Relaxed surfaces of Ta3Au2N (P4132)

Miller indices refer to the conventional cell with roughly a = 7.1 Å. A slab's termination, or an adsorbate's site, needn't be the most stable one. Unless it was free, the lattice is the bulk crystal's, which may come from another functional.

A (310) slab (40 Au, 20 N and 60 Ta atoms), relaxed in r2SCAN:
120
Lattice="7.0953 0 0 0 22.4374 0 0 0 26.1237" pbc="T T F"
Au 4.796 19.441 7.612
Au 6.258 8.773 7.941
N 0.86 18.108 7.852
N 6.071 5.084 8.142
Au 6.398 14.214 8.057
Ta 5.276 3.234 8.242
Ta 6.708 11.435 8.175
Ta 0.735 6.115 8.316
Ta 6.282 17.145 8.369
Au 0.556 1.732 8.463
Au 2.388 3.942 8.519
Au 3.981 10.341 8.532
Ta 2.66 17.87 8.644
Au 2.833 21.148 8.61
Ta 5.527 22.091 8.639
Ta 2.045 12.467 8.729
Ta 3.971 15.303 8.694
Ta 0.307 19.777 8.914
Ta 4.287 6 9.032
N 2.643 7.298 9.096
Ta 1.584 9.08 9.141
Ta 3.277 1.285 9.397
Au 1.353 15.333 9.353
Au 4.824 12.703 9.655
N 4.506 16.943 9.713
N 0.869 11.1 9.81
Ta 6.732 4.543 10.196
Ta 5.101 18.851 10.34
N 6.124 20.825 10.283
Au 6.472 7.403 10.353
Ta 0.844 22.138 10.442
Au 5.852 1.797 10.564
Ta 6.17 10.251 10.648
Ta 3.813 8.379 10.674
Au 3.928 3.69 10.782
Ta 2.063 5.984 10.811
Ta 5.699 15.349 10.822
Au 0.579 17.542 10.858
Au 2.321 19.646 10.922
Ta 0.32 12.897 11.02
Ta 2.624 11.015 11.051
Au 3.031 14.083 11.113
Ta 4.418 21.73 11.217
N 2.672 0.575 11.361
Ta 1.474 2.413 11.353
Ta 3.271 16.869 11.557
N 0.912 4.476 11.948
Au 1.227 8.62 11.907
Au 4.911 5.898 11.953
N 4.429 10.105 11.969
Ta 6.828 20.203 12.282
Ta 5.023 12.177 12.481
N 6.227 14.006 12.526
Ta 0.893 15.318 12.658
Au 6.615 0.563 12.815
Au 5.796 17.443 12.787
Ta 3.857 1.7 12.855
Ta 6.206 3.532 12.9
Au 3.976 19.396 13.022
Ta 2.084 21.717 13.043
Ta 5.632 8.573 13.081
Au 0.428 10.895 13.102
Ta 2.659 4.321 13.224
Ta 0.31 6.153 13.269
Au 3.067 7.291 13.309
Au 2.249 12.847 13.336
Ta 4.441 14.972 13.466
N 2.68 16.284 13.597
Ta 1.476 18.113 13.642
Ta 3.281 10.087 13.841
Au 1.363 1.955 14.171
N 4.46 3.377 14.175
N 0.881 20.185 14.155
Au 4.774 21.67 14.217
Ta 6.819 13.422 14.567
Ta 5.022 5.44 14.77
N 6.22 7.278 14.762
Ta 0.871 8.561 14.906
Au 6.579 16.208 15.011
Ta 3.868 17.394 15.104
Ta 6.172 19.276 15.073
Au 5.869 10.645 15.202
Ta 5.61 1.869 15.313
Au 0.381 4.163 15.342
Au 4.127 12.748 15.265
Ta 2.151 14.942 15.302
Ta 0.265 21.912 15.45
Ta 2.623 20.04 15.476
Au 2.304 6.057 15.56
Ta 4.391 8.153 15.682
Au 2.924 0.45 15.771
N 2.576 9.465 15.841
Ta 1.554 11.44 15.784
Ta 3.184 3.31 15.928
N 4.417 19.191 16.314
N 0.959 13.348 16.411
Au 1.277 17.587 16.469
Ta 6.824 6.568 16.726
Au 4.901 14.958 16.771
N 6.19 0.555 17.028
Ta 5.131 21.211 16.982
Ta 0.739 1.853 17.091
Ta 3.855 10.514 17.209
Ta 0.423 14.987 17.43
Ta 5.592 17.824 17.395
Ta 1.979 8.2 17.485
Au 6.381 9.143 17.514
Ta 6.208 12.42 17.48
Au 5.936 3.911 17.604
Au 0.433 19.95 17.592
Au 4.103 6.121 17.661
Ta 4.283 1.738 17.807
Ta 2.734 13.145 17.754
Ta 1.728 4.619 17.882
Ta 3.161 18.856 17.948
N 2.524 2.769 17.982
Au 2.85 16.076 18.066
Au 2.71 21.518 18.183
N 4.408 12.183 18.272
Au 1.248 10.849 18.511

A (311) slab (40 Au, 20 N and 60 Ta atoms), relaxed in r2SCAN with the first 44 atoms held:
120
Lattice="10.0343 0 0 5.0172 16.64 0 0 0 25.5966" pbc="T T F"
Au 4.387 7.754 10.794
Au 8.156 16.074 10.794
Ta 9.187 5.53 11.006
Ta 12.136 9.69 11.006
Ta 11.289 12.5 11.006
Ta 5.424 15.25 11.035
Au 7.526 3.029 11.061
Ta 8.373 13.114 11.353
Au 5.017 10.209 11.598
N 7.526 6.807 11.729
Ta 11.729 6.807 11.729
Au 5.017 3.405 11.859
Ta 8.373 0.501 12.104
Au 7.526 10.586 12.397
Ta 10.441 15.005 12.423
Ta 1.254 1.114 12.451
Ta 2.102 3.925 12.451
Ta 9.187 8.085 12.451
Au 4.387 5.861 12.663
Au 13.173 14.181 12.663
N 6.271 0.378 12.798
N 11.289 8.698 12.798
Ta 5.831 12.858 12.798
N 10.034 12.858 12.798
Au 9.404 3.215 12.934
Au 13.173 11.535 12.934
Ta 4.17 0.992 13.145
Ta 7.119 5.152 13.145
Ta 6.271 7.962 13.145
Ta 10.441 10.712 13.174
Au 7.526 15.131 13.2
Ta 3.356 8.576 13.492
Au 10.034 5.671 13.737
N 2.509 2.269 13.868
Ta 6.712 2.269 13.868
Au 5.017 15.507 13.999
Ta 8.373 12.603 14.244
Au 2.509 6.048 14.536
Ta 4.17 3.547 14.591
Ta 5.424 10.466 14.562
Ta 11.289 13.216 14.591
Ta 12.136 16.027 14.591
Au 9.404 1.323 14.802
Au 8.156 9.643 14.802
Au 4.908 12.584 7.643
Ta 11.608 16.076 7.869
Ta 8.053 9.356 8.035
Au 9.161 11.922 8.032
Au 2.277 3.081 8.103
Au 14.326 15.254 8.162
Au 8.161 6.634 8.348
Ta 12.199 12.848 8.281
Ta 4.072 0.392 8.367
N 6.152 1.283 8.387
Ta 5.391 7.117 8.353
Ta 11.341 10.254 8.434
N 6.149 9.437 8.463
Au 8.489 3.916 8.622
Au 2.651 7.725 8.588
N 5.16 5.158 8.653
Ta 10.87 5.492 8.766
Ta 4.239 10.128 8.882
Ta 6.968 14.305 8.867
Ta 1.213 0.475 8.962
Ta 5.502 3.149 8.986
Au 9.832 14.401 9.141
Ta 8.315 1.057 9.276
Au 10.122 8.017 9.636
Ta 6.702 11.385 9.586
N 12.618 11.348 9.699
Ta 3.362 5.107 9.869
Au 12.411 15.034 10.232
Ta 10.435 2.882 10.293
Ta 4.176 12.644 10.349
Ta 6.324 5.634 10.422
Ta 7.087 8.494 10.362
Au 3.169 2.098 10.492
Au 9.378 10.502 10.463
Ta 5.812 0.771 10.633
N 6.283 13.27 10.64
N 10.003 0.735 10.696
N 11.32 4.884 10.681
Ta 10.798 8.227 14.824
N 6.293 4.194 14.917
N 4.916 8.334 14.93
N 6.302 12.451 15.005
Au 9.372 15.165 15.147
Ta 2.068 0.588 15.234
Ta 1.28 3.439 15.184
Ta 5.372 6.193 15.283
Au 8.216 6.954 15.338
Ta 4.199 13.057 15.265
Au 12.284 10.644 15.405
Ta 8.373 3.963 15.734
Au 5.067 1.016 15.945
N 12.616 14.378 15.882
Ta 6.715 14.353 16.017
Ta 3.032 8.134 16.368
Au 9.876 11.51 16.434
Ta 10.533 5.864 16.604
Ta 6.216 8.588 16.6
Ta 14.269 15.565 16.718
Ta 5.791 3.467 16.81
Ta 7.01 11.339 16.846
Au 7.646 1.295 16.993
N 10.187 3.905 16.981
Au 3.474 5.178 16.981
N 11.143 7.862 17.061
N 6.13 16.291 17.129
Ta 10.391 1.93 17.25
Au 3.135 2.461 17.247
Ta 9.405 9.011 17.156
Au 4.283 10.57 17.214
Ta 11.294 15.39 17.165
Ta 12.302 12.859 17.285
Au 6.968 5.767 17.54
Ta 8.024 16.413 17.589
N 7.565 9.588 17.738
Au 9.039 13.866 17.684
Au 5.02 13.14 17.972

A (111) slab (24 Au, 12 N and 36 Ta atoms), relaxed in r2SCAN with the first 24 atoms held:
72
Lattice="10.0343 0 0 5.0172 8.69 0 0 0 26.525" pbc="T T F"
Ta 1.695 0 11.546
N 7.526 0 11.546
Ta 9.187 1.468 11.546
N 1.254 2.172 11.546
N 6.271 6.517 11.546
Ta 4.17 7.222 11.546
Ta 6.271 1.703 12.211
Ta 3.356 2.407 12.211
Ta 5.424 4.58 12.211
Au 8.156 3.981 12.826
Au 12.543 5.072 12.826
Au 9.404 8.326 12.826
Au 10.034 5.793 13.335
N 5.017 2.897 13.595
Ta 10.848 2.897 13.595
Ta 7.119 6.537 13.595
Ta 12.136 7.946 13.595
Au 0 0 13.854
Au 2.509 0.721 14.364
Au 8.156 1.812 14.364
Au 4.387 6.157 14.364
Ta 5.424 1.213 14.978
Ta 3.356 3.386 14.978
Ta 6.271 4.091 14.978
Ta 4.068 1.576 7.625
Ta 6.635 2.735 7.625
Ta 4.348 4.379 7.625
N 6.018 0.788 7.673
N 2.691 3.084 7.673
N 6.343 4.818 7.673
Ta 11.317 4.584 8.205
Ta 8.346 5.287 8.205
Ta 10.44 7.508 8.205
Au 9.345 2.611 8.377
Au 13.135 6.787 8.377
Au 7.623 7.982 8.377
Au 0 0 9.18
Ta 7.266 0.572 9.43
Ta 1.879 2.111 9.43
Ta 5.906 6.007 9.43
N 10.034 5.793 9.515
Au 5.017 2.897 9.924
Au 4.267 0.357 10.275
Au 7.591 3.517 10.275
Au 3.193 4.816 10.275
Ta 10.461 4.122 10.87
Ta 8.374 6.259 10.87
Ta 11.268 6.999 10.87
Ta 9.147 4.355 15.65
Ta 11.724 5.744 15.65
Ta 9.232 7.281 15.65
N 11.269 3.624 15.653
N 7.539 5.809 15.653
N 11.296 7.947 15.653
Ta 10.54 1.682 16.182
Ta 6.221 7.411 16.182
Ta 13.342 8.287 16.182
Au 3.374 1.223 16.983
Au 7.288 2.311 16.983
Au 4.389 5.156 16.983
N 0 0 17.417
Ta 12.019 3.715 17.649
Ta 7.242 5.113 17.649
Ta 10.842 8.552 17.649
Au 10.034 5.793 17.996
Au 5.017 2.897 18.336
Au 9.427 3.175 18.49
Au 12.606 6.576 18.49
Au 8.071 7.628 18.49
Ta 8.512 0.568 18.761
Ta 1.253 1.035 18.761
Ta 5.287 7.087 18.761

A (100) slab (32 Au, 16 N and 48 Ta atoms), relaxed in r2SCAN:
96
Lattice="10.0343 0 0 0 10.0343 0 0 0 29.0907" pbc="T T F"
N 0.035 1.163 7.835
Au 6.889 0.04 7.919
Ta 4.151 1.296 7.854
Au 1.994 5.008 7.866
Ta 9.566 9.32 8.136
Ta 4.533 4.15 8.198
Au 2.386 9.007 8.352
Ta 1.607 2.123 8.55
Au 7.385 4.19 8.647
Ta 6.887 7.269 8.759
N 8.84 7.534 9.19
Ta 8.776 1.766 9.335
Ta 3.766 6.703 9.349
N 3.671 2.565 9.369
Au 4.851 9.317 9.545
Au 9.976 4.385 9.595
Ta 5.801 2.122 9.811
Ta 0.791 7.06 9.777
Ta 2.892 4.18 10.492
Ta 7.995 9.223 10.456
Au 0.868 9.992 10.498
Au 5.73 5.065 10.599
N 7.511 1.252 10.991
N 2.504 6.259 11.003
Ta 8.355 6.293 10.962
Ta 3.319 1.27 11.083
Au 0.625 2.49 11.391
Au 5.678 7.588 11.426
Ta 7.913 3.379 11.592
Ta 2.952 8.338 11.577
Ta 5.881 0.402 12.163
Ta 0.845 5.439 12.186
Au 0.022 8.189 12.285
Au 5.02 3.162 12.357
Ta 8.779 0.832 12.781
N 8.784 5.023 12.766
Ta 3.778 5.847 12.794
N 3.79 10.029 12.783
Au 2.488 3.124 13.207
Au 7.559 8.156 13.216
Ta 1.668 0.395 13.35
Ta 6.688 5.44 13.355
Ta 9.634 3.355 13.948
Ta 4.61 8.375 13.977
Au 6.903 2.506 14.118
Au 1.861 7.535 14.104
N 0.019 1.252 14.535
Ta 9.234 6.264 14.528
Ta 4.217 1.261 14.562
N 5.036 6.274 14.556
Au 1.886 5.02 14.972
Au 6.878 10.026 14.987
Ta 4.617 4.17 15.143
Ta 9.627 9.185 15.114
Ta 1.671 2.085 15.735
Ta 6.685 7.13 15.74
Au 7.505 4.402 15.884
Au 2.542 9.404 15.875
Ta 8.796 1.679 16.297
N 3.766 2.503 16.325
Ta 3.762 6.694 16.31
N 8.807 7.531 16.308
Au 0.002 4.364 16.734
Au 5.039 9.371 16.806
Ta 5.862 2.087 16.905
Ta 0.864 7.123 16.928
Ta 2.895 4.147 17.499
Ta 7.969 9.222 17.514
Au 5.642 5.035 17.7
Au 0.661 9.972 17.664
Ta 8.336 6.256 18.008
Ta 3.338 1.233 18.128
N 7.521 1.267 18.088
N 2.493 6.274 18.1
Au 0.713 2.461 18.492
Ta 7.91 3.346 18.599
Au 5.885 7.568 18.593
Ta 2.978 8.337 18.635
Ta 5.809 0.466 19.313
Ta 0.784 5.404 19.28
Au 4.959 3.14 19.496
Au 9.868 8.243 19.545
Ta 8.783 0.823 19.742
N 8.688 4.961 19.721
Ta 3.759 5.76 19.756
N 3.822 10.026 19.901
Ta 1.87 0.257 20.332
Au 2.368 3.336 20.444
Ta 6.624 5.402 20.541
Au 7.403 8.553 20.739
Ta 9.55 3.375 20.892
Ta 4.548 8.24 20.955
Au 7.011 2.518 21.224
Ta 9.168 6.23 21.237
Au 1.872 7.486 21.172
N 5.052 6.363 21.256

A (100) slab (16 Au, 8 N and 24 Ta atoms), relaxed in r2SCAN with the first 18 atoms held:
48
Lattice="7.0953 0 0 0 7.0953 0 0 0 28.6492" pbc="T T F"
Ta 3.859 4.435 12.196
Au 1.328 5.767 12.33
N 2.661 2.661 12.771
Ta 5.633 6.784 12.771
Au 6.65 3.993 13.213
Ta 0.887 1.462 13.347
Ta 4.435 2.085 13.97
Au 3.102 6.65 14.104
N 6.208 0.887 14.545
Ta 2.085 3.859 14.545
Au 4.876 4.876 14.987
Ta 0.311 6.208 15.121
Ta 6.784 2.661 15.744
Au 2.219 1.328 15.878
Ta 5.01 0.311 16.319
N 0.887 4.435 16.319
Au 3.993 3.102 16.761
Ta 2.661 5.633 16.895
N 6.373 0.837 7.838
Ta 2.06 3.881 7.802
Au 4.796 4.935 7.903
Ta 0.199 6.153 8.106
Ta 6.776 2.635 8.533
Au 2.346 1.113 8.568
Ta 5.022 0.345 9.343
N 0.806 4.42 9.319
Au 3.948 3.021 9.639
Ta 2.61 5.628 9.78
Ta 6.187 5.021 10.435
Au 0.556 0.521 10.575
N 4.42 6.188 10.996
Ta 1.432 3.237 11.052
Au 5.778 2.233 11.406
Ta 3.231 0.875 11.586
Ta 6.21 5.025 17.519
Au 0.466 0.406 17.66
Ta 1.472 3.226 18.107
N 4.428 6.2 18.1
Au 5.87 2.3 18.481
Ta 3.251 0.867 18.599
Ta 3.739 4.42 19.292
Au 1.266 5.731 19.546
Ta 5.683 6.761 19.745
N 2.705 2.626 19.868
Ta 1.011 1.548 20.296
Au 6.333 4.101 20.496
Ta 4.532 1.98 20.793
Au 3.189 6.765 21.205
